Relaxed structures from a DFT study of the etch step (*O)SiF3 + HF(g) + NH3(g) → *OH + NH3(g) + SiF4(g) (HF breaking the last Si-O back bond, with NH3 as the proton's relay; once the site has reacted with 2 HF) on α-cristobalite SiO2(101) with 4.9 single silanols per nm²

They can include metastable forms and reference structures, such as a clean host or a free molecule. Learned potentials proposed many of the starting structures, and made any amorphous part.

A slab (F4H21NO63Si32), relaxed in r2SCAN+rVV10 with the first 40 atoms held:
121
Lattice="12.8567 0 0 -2.0524 12.6918 0 0 0 25" pbc="T T F"
H 7.08 2.814 6
H 3.353 5.987 6
H -0.375 9.16 6
H 8.755 12.333 6
H 1.73 0.184 6.474
H 10.859 3.357 6.474
H 7.132 6.53 6.474
H 3.405 9.703 6.474
O 5.86 1.102 7.332
O 2.133 4.275 7.332
O 11.262 7.448 7.332
O 7.535 10.621 7.332
Si 6.589 2.542 7.355
Si 2.862 5.715 7.355
Si -0.866 8.888 7.355
Si 8.264 12.061 7.355
Si 2.254 0.295 7.843
O 9.267 0.518 7.774
Si 11.383 3.467 7.843
O 5.539 3.691 7.774
Si 7.656 6.64 7.843
O 1.812 6.864 7.774
Si 3.929 9.813 7.843
O 10.941 10.037 7.774
O 0 2.816 7.898
O 9.129 5.989 7.898
O 5.402 9.162 7.898
O 1.675 12.335 7.898
Si 5.232 0.017 8.345
O 2.383 1.84 8.29
Si 1.505 3.19 8.345
O 11.512 5.013 8.29
Si 10.634 6.363 8.345
O 7.785 8.186 8.29
Si 6.907 9.536 8.345
O 4.058 11.358 8.29
O 7.806 2.577 8.414
O 4.078 5.75 8.414
O 0.351 8.923 8.414
O 9.481 12.096 8.414
Si 9.1 1.719 8.845
Si 5.38 4.895 8.845
O 10.406 2.666 8.867
O 6.678 5.853 8.858
Si 1.648 8.062 8.854
O 2.951 9.02 8.861
Si 10.777 11.24 8.855
O -0.774 12.189 8.861
O 1.56 3.833 9.822
O 10.684 7.059 9.798
O 6.97 10.146 9.832
O 5.255 0.598 9.86
O 8.85 1.13 10.344
O 5.224 4.298 10.331
O 1.451 7.473 10.344
O 10.543 10.717 10.368
H 5.576 12.074 10.886
O 0.098 2.206 11.241
O 9.109 5.524 11.181
Si 9.992 6.875 11.235
O 1.541 11.745 11.197
Si 4.501 0.404 11.285
Si 0.904 3.608 11.277
O 5.351 8.666 11.337
Si 6.237 10.006 11.263
O 5.277 11.315 11.408
O 3.61 1.709 11.603
O -0.109 4.835 11.571
O 9.026 8.124 11.561
Si 9.448 1.513 11.811
Si 5.709 4.603 11.846
Si 1.902 7.724 11.883
Si 10.999 10.941 11.905
O 10.86 0.78 11.993
O 9.634 3.101 11.991
O 7.179 3.993 12.128
O 5.803 6.191 12.114
O -0.432 10.228 12.149
O 3.369 7.116 12.151
O 1.98 9.308 12.187
Si 8.726 4.409 12.289
Si 1.112 10.661 12.329
O -1.702 12.491 12.322
Si 12.386 1.2 12.379
O 2.048 3.614 12.418
O 11.136 6.796 12.372
Si 4.911 7.511 12.399
O 7.364 10.004 12.42
H 4.159 12.239 12.367
O 5.537 0.238 12.528
Si -0.395 5.929 12.729
Si 3.418 2.827 12.77
O 4.654 3.873 12.817
O 0.847 6.961 12.846
Si 8.704 9.168 12.755
O 8.38 0.963 12.895
O 9.934 10.215 12.894
O 12.5 1.979 13.778
O 9.014 4.983 13.783
O 1.273 11.297 13.82
O 5.1 8.029 13.917
H 1.999 11.92 13.944
H 9.936 4.954 14.084
O -0.765 5.165 14.117
O 8.412 8.386 14.15
O 3.297 2.123 14.222
H -0.426 4.265 14.231
H 8.738 7.485 14.249
H 5.991 8.217 14.232
Si 7.823 0.948 14.387
H 12.47 1.444 14.624
F 6.679 1.999 14.615
F 5.21 12.218 14.731
H 4.062 2.221 14.794
H 11.022 10.501 14.927
H -0.374 11.259 14.999
F 8.967 1.286 15.402
N -1.261 11.125 15.487
H -1.925 12.289 15.678
F 12.425 0.511 15.823
H -1.067 10.665 16.368

A slab (F4H21NO63Si32), relaxed in r2SCAN+rVV10 with the first 40 atoms held:
121
Lattice="12.8567 0 0 -2.0524 12.6918 0 0 0 25" pbc="T T F"
H 7.08 2.814 6
H 3.353 5.987 6
H -0.375 9.16 6
H 8.755 12.333 6
H 1.73 0.184 6.474
H 10.859 3.357 6.474
H 7.132 6.53 6.474
H 3.405 9.703 6.474
O 5.86 1.102 7.332
O 2.133 4.275 7.332
O 11.262 7.448 7.332
O 7.535 10.621 7.332
Si 6.589 2.542 7.355
Si 2.862 5.715 7.355
Si -0.866 8.888 7.355
Si 8.264 12.061 7.355
Si 2.254 0.295 7.843
O 9.267 0.518 7.774
Si 11.383 3.467 7.843
O 5.539 3.691 7.774
Si 7.656 6.64 7.843
O 1.812 6.864 7.774
Si 3.929 9.813 7.843
O 10.941 10.037 7.774
O 0 2.816 7.898
O 9.129 5.989 7.898
O 5.402 9.162 7.898
O 1.675 12.335 7.898
Si 5.232 0.017 8.345
O 2.383 1.84 8.29
Si 1.505 3.19 8.345
O 11.512 5.013 8.29
Si 10.634 6.363 8.345
O 7.785 8.186 8.29
Si 6.907 9.536 8.345
O 4.058 11.358 8.29
O 7.806 2.577 8.414
O 4.078 5.75 8.414
O 0.351 8.923 8.414
O 9.481 12.096 8.414
Si 9.101 1.717 8.847
Si 10.777 11.236 8.84
O 10.406 2.667 8.869
Si 5.38 4.893 8.851
O 6.678 5.853 8.86
Si 1.65 8.067 8.855
O 2.955 9.019 8.86
O -0.778 12.191 8.862
O 1.554 3.855 9.814
O 10.64 7.044 9.812
O 6.974 10.157 9.826
O 5.266 0.607 9.851
O 8.882 1.108 10.345
O 5.221 4.311 10.344
O 10.543 10.623 10.311
O 1.463 7.518 10.363
H 5.442 12.001 10.877
Si 4.548 0.438 11.302
O 0.149 2.268 11.315
Si 0.941 3.672 11.292
O 9.177 5.474 11.278
Si 9.998 6.864 11.279
O 5.436 8.608 11.345
Si 6.26 9.99 11.259
O 1.674 11.731 11.281
O 5.232 11.24 11.434
O 3.58 1.71 11.559
O -0.076 4.891 11.597
O 9.006 8.094 11.638
Si 9.546 1.434 11.793
Si -1.75 10.882 11.801
O 10.99 0.752 11.917
Si 5.731 4.542 11.866
Si 1.96 7.754 11.889
O 9.652 3.015 12.041
O -0.332 10.153 12.001
O 7.206 3.927 12.097
O 3.418 7.095 12.107
O -1.529 12.453 12.069
O 5.833 6.123 12.201
Si 12.522 1.106 12.325
Si 8.746 4.329 12.34
O 2.1 9.319 12.264
O 2.107 3.711 12.407
O 11.182 6.854 12.378
Si 4.962 7.461 12.393
O 7.407 10.044 12.402
Si 1.171 10.646 12.385
O 5.626 0.485 12.511
H 4.169 12.415 12.539
Si -0.352 6.001 12.744
Si 3.409 2.803 12.753
O 4.695 3.785 12.835
Si 8.768 9.237 12.762
O 10.025 10.254 12.838
O 8.6 0.746 12.925
O 0.909 7.004 12.866
O -0.202 1.577 13.861
O 8.964 4.835 13.861
O 5.264 7.964 13.914
O 1.271 11.239 13.875
O 3.128 2.1 14.179
H 9.875 4.975 14.154
O -0.724 5.279 14.157
H 4.835 8.77 14.212
Si 8.546 0.037 14.339
O 8.661 8.637 14.269
H 0.483 11.653 14.298
H 0.401 1.014 14.393
H 3.627 1.31 14.402
H -0.204 4.515 14.424
F 5.413 11.591 14.364
H 7.89 8.096 14.468
F 7.872 12.06 14.724
F -0.816 12.311 15.017
H 10.371 9.868 15.28
H -1.625 11.515 15.402
F 8.205 1.042 15.486
H 9.458 11.166 15.631
N 10.369 10.746 15.793
H 10.469 10.55 16.781

A slab (F4H21NO63Si32), relaxed in r2SCAN+rVV10 with the first 40 atoms held:
121
Lattice="12.8567 0 0 -2.0524 12.6918 0 0 0 25" pbc="T T F"
H 7.08 2.814 6
H 3.353 5.987 6
H -0.375 9.16 6
H 8.755 12.333 6
H 1.73 0.184 6.474
H 10.859 3.357 6.474
H 7.132 6.53 6.474
H 3.405 9.703 6.474
O 5.86 1.102 7.332
O 2.133 4.275 7.332
O 11.262 7.448 7.332
O 7.535 10.621 7.332
Si 6.589 2.542 7.355
Si 2.862 5.715 7.355
Si -0.866 8.888 7.355
Si 8.264 12.061 7.355
Si 2.254 0.295 7.843
O 9.267 0.518 7.774
Si 11.383 3.467 7.843
O 5.539 3.691 7.774
Si 7.656 6.64 7.843
O 1.812 6.864 7.774
Si 3.929 9.813 7.843
O 10.941 10.037 7.774
O 0 2.816 7.898
O 9.129 5.989 7.898
O 5.402 9.162 7.898
O 1.675 12.335 7.898
Si 5.232 0.017 8.345
O 2.383 1.84 8.29
Si 1.505 3.19 8.345
O 11.512 5.013 8.29
Si 10.634 6.363 8.345
O 7.785 8.186 8.29
Si 6.907 9.536 8.345
O 4.058 11.358 8.29
O 7.806 2.577 8.414
O 4.078 5.75 8.414
O 0.351 8.923 8.414
O 9.481 12.096 8.414
Si 9.099 1.716 8.843
Si 5.379 4.894 8.843
O 10.406 2.663 8.865
O 6.677 5.853 8.859
Si 1.649 8.062 8.853
O 2.951 9.021 8.862
Si 10.779 11.241 8.852
O -0.774 12.192 8.86
O 1.568 3.838 9.819
O 10.641 7.052 9.809
O 6.975 10.152 9.828
O 5.267 0.613 9.853
O 8.853 1.096 10.331
O 5.216 4.284 10.322
O 1.459 7.474 10.344
O 10.569 10.708 10.364
H 5.576 12.08 10.862
O 0.074 2.257 11.249
O 1.561 11.76 11.181
Si 4.514 0.422 11.277
Si 0.911 3.638 11.277
O 9.111 5.552 11.279
Si 9.996 6.897 11.279
Si 6.252 10.026 11.264
O 5.382 8.677 11.361
O 5.277 11.327 11.394
O 3.616 1.72 11.599
O -0.077 4.881 11.569
O 9.037 8.149 11.638
Si 9.465 1.501 11.786
Si 5.725 4.584 11.829
O 9.653 3.092 11.902
Si 1.931 7.736 11.874
Si 11.043 10.976 11.888
O 10.877 0.764 11.976
O 7.185 3.949 12.092
O 5.832 6.176 12.077
O 3.399 7.124 12.133
O 2.017 9.323 12.161
O -0.397 10.253 12.164
Si 8.729 4.365 12.306
Si 1.154 10.675 12.317
O -1.644 12.535 12.254
Si 12.395 1.21 12.361
O 2.053 3.621 12.42
O 11.178 6.838 12.375
Si 4.946 7.492 12.388
O 7.391 10.066 12.405
H 4.179 12.261 12.353
O 5.552 0.255 12.521
Si -0.364 5.966 12.738
Si 3.426 2.837 12.768
O 4.663 3.88 12.814
Si 8.738 9.252 12.776
O 8.407 0.983 12.895
O 0.885 6.991 12.859
O 9.968 10.296 12.893
O 12.503 1.94 13.789
O 1.358 11.314 13.803
O 8.965 4.769 13.851
O 5.157 7.965 13.921
H 2.087 11.941 13.894
H 9.871 4.934 14.144
O -0.719 5.2 14.127
O 3.307 2.135 14.223
H -0.384 4.301 14.241
O 8.513 8.482 14.192
H 6.059 7.953 14.256
Si 7.846 0.955 14.383
H 12.428 1.347 14.583
F 6.695 1.995 14.622
F 5.236 12.217 14.711
H 4.084 2.222 14.781
H -1.528 10.292 14.86
H 8.477 9.016 14.989
H -0.208 11.248 15.011
F 8.983 1.275 15.411
N -1.098 11 15.447
F 12.276 0.194 15.645
H -1.941 12.074 15.562
H -0.897 10.58 16.347

A slab (F4H21NO63Si32), relaxed in r2SCAN+rVV10 with the first 40 atoms held:
121
Lattice="12.8567 0 0 -2.0524 12.6918 0 0 0 25" pbc="T T F"
H 7.08 2.814 6
H 3.353 5.987 6
H -0.375 9.16 6
H 8.755 12.333 6
H 1.73 0.184 6.474
H 10.859 3.357 6.474
H 7.132 6.53 6.474
H 3.405 9.703 6.474
O 5.86 1.102 7.332
O 2.133 4.275 7.332
O 11.262 7.448 7.332
O 7.535 10.621 7.332
Si 6.589 2.542 7.355
Si 2.862 5.715 7.355
Si -0.866 8.888 7.355
Si 8.264 12.061 7.355
Si 2.254 0.295 7.843
O 9.267 0.518 7.774
Si 11.383 3.467 7.843
O 5.539 3.691 7.774
Si 7.656 6.64 7.843
O 1.812 6.864 7.774
Si 3.929 9.813 7.843
O 10.941 10.037 7.774
O 0 2.816 7.898
O 9.129 5.989 7.898
O 5.402 9.162 7.898
O 1.675 12.335 7.898
Si 5.232 0.017 8.345
O 2.383 1.84 8.29
Si 1.505 3.19 8.345
O 11.512 5.013 8.29
Si 10.634 6.363 8.345
O 7.785 8.186 8.29
Si 6.907 9.536 8.345
O 4.058 11.358 8.29
O 7.806 2.577 8.414
O 4.078 5.75 8.414
O 0.351 8.923 8.414
O 9.481 12.096 8.414
Si 9.1 1.719 8.845
Si 5.38 4.895 8.845
O 10.406 2.665 8.868
O 6.678 5.853 8.858
Si 1.648 8.062 8.855
O 2.951 9.02 8.861
Si 10.777 11.24 8.856
O -0.774 12.188 8.861
O 1.561 3.832 9.822
O 10.685 7.059 9.798
O 6.97 10.147 9.832
O 5.255 0.596 9.86
O 8.849 1.13 10.344
O 5.224 4.297 10.331
O 1.45 7.474 10.345
O 10.54 10.719 10.369
H 5.571 12.071 10.885
O 0.099 2.2 11.233
O 9.111 5.522 11.181
Si 9.994 6.873 11.236
O 1.542 11.739 11.197
Si 4.5 0.4 11.284
Si 0.902 3.603 11.275
O 5.35 8.663 11.333
Si 6.236 10.004 11.262
O 5.275 11.312 11.409
O 3.606 1.705 11.6
O -0.113 4.828 11.57
O 9.028 8.123 11.561
Si 9.445 1.511 11.812
Si 5.708 4.602 11.846
Si 1.901 7.721 11.885
Si 10.995 10.941 11.906
O 10.857 0.779 11.995
O 9.632 3.1 11.994
O 7.179 3.993 12.13
O 5.802 6.189 12.115
O -0.436 10.228 12.149
O 3.369 7.115 12.151
O 1.973 9.304 12.195
Si 8.725 4.409 12.29
Si 1.108 10.659 12.331
O -1.706 12.491 12.327
Si 12.383 1.201 12.377
O 2.045 3.607 12.419
O 11.138 6.795 12.372
Si 4.911 7.511 12.398
O 7.361 9.999 12.421
H 4.156 12.234 12.368
O 5.535 0.235 12.528
Si -0.397 5.922 12.729
Si 3.417 2.822 12.768
O 4.651 3.87 12.814
O 0.849 6.948 12.845
Si 8.703 9.165 12.755
O 8.376 0.961 12.894
O 9.929 10.216 12.895
O 12.498 1.992 13.769
O 9.014 4.986 13.783
O 1.265 11.301 13.82
O 5.102 8.032 13.914
H 1.988 11.928 13.944
H 9.936 4.955 14.084
O -0.771 5.157 14.115
O 3.303 2.116 14.221
H -0.433 4.256 14.229
H 8.737 7.481 14.248
H 5.993 8.215 14.23
O 8.412 8.383 14.15
Si 7.813 0.943 14.383
H 12.465 1.472 14.625
F 6.671 1.996 14.612
F 5.198 12.213 14.723
H 4.069 2.224 14.79
H 10.984 10.568 14.915
H -0.406 11.314 14.978
F 8.954 1.277 15.402
N -1.287 11.181 15.476
H -1.936 12.347 15.691
F 12.424 0.575 15.846
H -1.083 10.705 16.346

A slab (H18O63Si31), relaxed in r2SCAN+rVV10 with the first 40 atoms held:
112
Lattice="12.8567 0 0 -2.0524 12.6918 0 0 0 25" pbc="T T F"
H 7.08 2.814 6
H 3.353 5.987 6
H -0.375 9.16 6
H 8.755 12.333 6
H 1.73 0.184 6.474
H 10.859 3.357 6.474
H 7.132 6.53 6.474
H 3.405 9.703 6.474
O 5.86 1.102 7.332
O 2.133 4.275 7.332
O 11.262 7.448 7.332
O 7.535 10.621 7.332
Si 6.589 2.542 7.355
Si 2.862 5.715 7.355
Si -0.866 8.888 7.355
Si 8.264 12.061 7.355
Si 2.254 0.295 7.843
O 9.267 0.518 7.774
Si 11.383 3.467 7.843
O 5.539 3.691 7.774
Si 7.656 6.64 7.843
O 1.812 6.864 7.774
Si 3.929 9.813 7.843
O 10.941 10.037 7.774
O 0 2.816 7.898
O 9.129 5.989 7.898
O 5.402 9.162 7.898
O 1.675 12.335 7.898
Si 5.232 0.017 8.345
O 2.383 1.84 8.29
Si 1.505 3.19 8.345
O 11.512 5.013 8.29
Si 10.634 6.363 8.345
O 7.785 8.186 8.29
Si 6.907 9.536 8.345
O 4.058 11.358 8.29
O 7.806 2.577 8.414
O 4.078 5.75 8.414
O 0.351 8.923 8.414
O 9.481 12.096 8.414
Si 9.11 1.722 8.848
O 10.406 2.68 8.862
Si 5.378 4.893 8.851
O 6.678 5.85 8.861
Si 1.648 8.064 8.853
O 2.95 9.026 8.864
Si 10.778 11.237 8.852
O -0.772 12.188 8.861
O 1.509 3.848 9.814
O 10.644 7.013 9.82
O 6.918 10.155 9.831
O 5.298 0.582 9.869
O 8.933 1.139 10.339
O 5.192 4.298 10.338
O 1.449 7.492 10.347
O 10.558 10.664 10.343
H 4.857 11.6 10.833
O 0.02 2.217 11.232
Si 0.808 3.632 11.247
O 9.101 5.427 11.233
Si 4.5 0.491 11.284
Si 9.941 6.812 11.254
O 5.466 8.504 11.293
Si 6.249 9.918 11.28
O 1.679 11.756 11.306
O 3.436 1.713 11.411
O -0.202 4.853 11.553
O 8.96 8.053 11.57
O 5.255 11.172 11.6
Si 9.385 1.43 11.874
Si 5.635 4.512 11.883
Si 1.903 7.72 11.887
Si 11.031 10.9 11.875
O 3.366 7.096 12.138
O -0.366 10.263 12.103
O 10.839 0.791 12.163
O 9.527 3.007 12.179
O 7.109 3.912 12.153
O 2.022 9.294 12.234
O -1.69 12.472 12.211
O 5.736 6.074 12.252
Si 12.394 1.159 12.371
O 1.958 3.667 12.386
Si 8.648 4.348 12.361
O 11.089 6.804 12.396
Si 4.913 7.454 12.41
O 7.382 9.983 12.423
Si 1.169 10.656 12.387
O 5.47 0.601 12.569
H 6.388 0.919 12.583
H 5.982 12.536 12.609
Si 3.269 2.755 12.656
Si -0.434 5.949 12.728
O 8.245 0.773 12.826
O 4.566 3.711 12.795
O 0.829 6.955 12.826
Si 8.72 9.134 12.757
O 9.972 10.154 12.843
O -0.195 1.82 13.835
O 8.889 5.002 13.833
O 5.083 8.072 13.894
O 1.312 11.273 13.887
O 2.911 1.96 14.032
H 0.721 1.764 14.146
O -0.775 5.202 14.133
H 3.415 1.164 14.232
H 9.795 4.946 14.169
H 5.979 8.202 14.227
O 8.402 8.383 14.161
H -0.351 4.357 14.313
H 8.781 7.512 14.314
H 2.158 11.139 14.321
